Relaxed structures from a DFT study of the reaction Mo((CH3)3CN)2(N(CH3)2)2* → Mo(CH3C(CH2)(CH3)N)((CH3)3CN)(N(CH3)2)2* + H* on Mo(110) precovered with 9.1 H per nm²

They can include metastable forms and reference structures, such as a clean host or a free molecule. Learned potentials proposed many of the starting structures, and made any amorphous part.

A slab (H16Mo100), relaxed in rev-vdW-DF2 with the first 50 atoms held:
116
Lattice="13.6343 0 0 -4.5448 12.8545 0 0 0 25" pbc="T T F"
Mo 0 0 6
Mo 2.727 0 6
Mo 5.454 0 6
Mo 8.181 0 6
Mo 10.907 0 6
Mo -0.909 2.571 6
Mo 1.818 2.571 6
Mo 4.545 2.571 6
Mo 7.272 2.571 6
Mo 9.998 2.571 6
Mo -1.818 5.142 6
Mo 0.909 5.142 6
Mo 3.636 5.142 6
Mo 6.363 5.142 6
Mo 9.089 5.142 6
Mo -2.727 7.713 6
Mo 0 7.713 6
Mo 2.727 7.713 6
Mo 5.454 7.713 6
Mo 8.181 7.713 6
Mo -3.636 10.284 6
Mo -0.909 10.284 6
Mo 1.818 10.284 6
Mo 4.545 10.284 6
Mo 7.272 10.284 6
Mo 0.909 1.286 8.226
Mo 3.636 1.286 8.226
Mo 6.363 1.286 8.226
Mo 9.089 1.286 8.226
Mo 11.816 1.286 8.226
Mo 0 3.856 8.226
Mo 2.727 3.856 8.226
Mo 5.454 3.856 8.226
Mo 8.181 3.856 8.226
Mo 10.907 3.856 8.226
Mo -0.909 6.427 8.226
Mo 1.818 6.427 8.226
Mo 4.545 6.427 8.226
Mo 7.272 6.427 8.226
Mo 9.999 6.427 8.226
Mo -1.818 8.998 8.226
Mo 0.909 8.998 8.226
Mo 3.636 8.998 8.226
Mo 6.363 8.998 8.226
Mo 9.089 8.998 8.226
Mo -2.727 11.569 8.226
Mo 0 11.569 8.226
Mo 2.727 11.569 8.226
Mo 5.454 11.569 8.226
Mo 8.181 11.569 8.226
Mo 8.179 0.005 10.447
Mo 4.564 2.557 10.448
Mo 10 2.574 10.444
Mo 3.656 5.134 10.449
Mo 0.003 7.705 10.449
Mo 1.82 10.284 10.44
Mo 10.903 -0.001 10.453
Mo -0.906 2.562 10.454
Mo 1.828 2.559 10.454
Mo 7.28 2.563 10.451
Mo -1.817 5.14 10.451
Mo 0.916 5.138 10.454
Mo 6.371 5.141 10.461
Mo 9.093 5.146 10.451
Mo -2.723 7.71 10.453
Mo 2.735 7.712 10.451
Mo 5.46 7.713 10.458
Mo 8.184 7.716 10.456
Mo -3.634 10.278 10.457
Mo -0.906 10.274 10.455
Mo 4.537 10.288 10.456
Mo 7.273 10.283 10.453
Mo -4.541 12.846 10.457
Mo -1.812 12.845 10.459
Mo 0.923 12.849 10.453
Mo 3.695 1.245 12.598
Mo 6.393 1.262 12.597
Mo 9.097 1.298 12.592
Mo 11.818 1.294 12.612
Mo 2.79 3.813 12.619
Mo 5.507 3.819 12.596
Mo 8.246 3.83 12.607
Mo 10.947 3.847 12.612
Mo 1.849 6.388 12.609
Mo 10.043 6.397 12.648
Mo 0.951 8.941 12.602
Mo 3.601 9.006 12.594
Mo 6.36 8.998 12.641
Mo 9.116 8.976 12.63
Mo 0.052 11.512 12.603
Mo 2.732 11.557 12.6
Mo 5.409 11.604 12.58
Mo 8.182 11.571 12.641
Mo 0.959 1.251 12.651
Mo 0.05 3.822 12.653
Mo -0.855 6.399 12.657
Mo 4.567 6.42 12.653
Mo 7.312 6.404 12.658
Mo -1.771 8.966 12.654
Mo -2.688 11.531 12.658
H 2.252 0.352 13.731
H 13.101 0.387 13.714
H 1.341 2.914 13.736
H 12.204 2.952 13.736
H 0.409 5.489 13.746
H 3.137 5.493 13.724
H 5.857 5.481 13.718
H 8.591 5.488 13.742
H 11.323 5.509 13.739
H 4.881 8.098 13.715
H 7.64 8.089 13.725
H 10.4 8.077 13.725
H -1.396 10.638 13.745
H 6.695 10.696 13.691
H 9.471 10.659 13.72
H -0.493 8.062 13.752
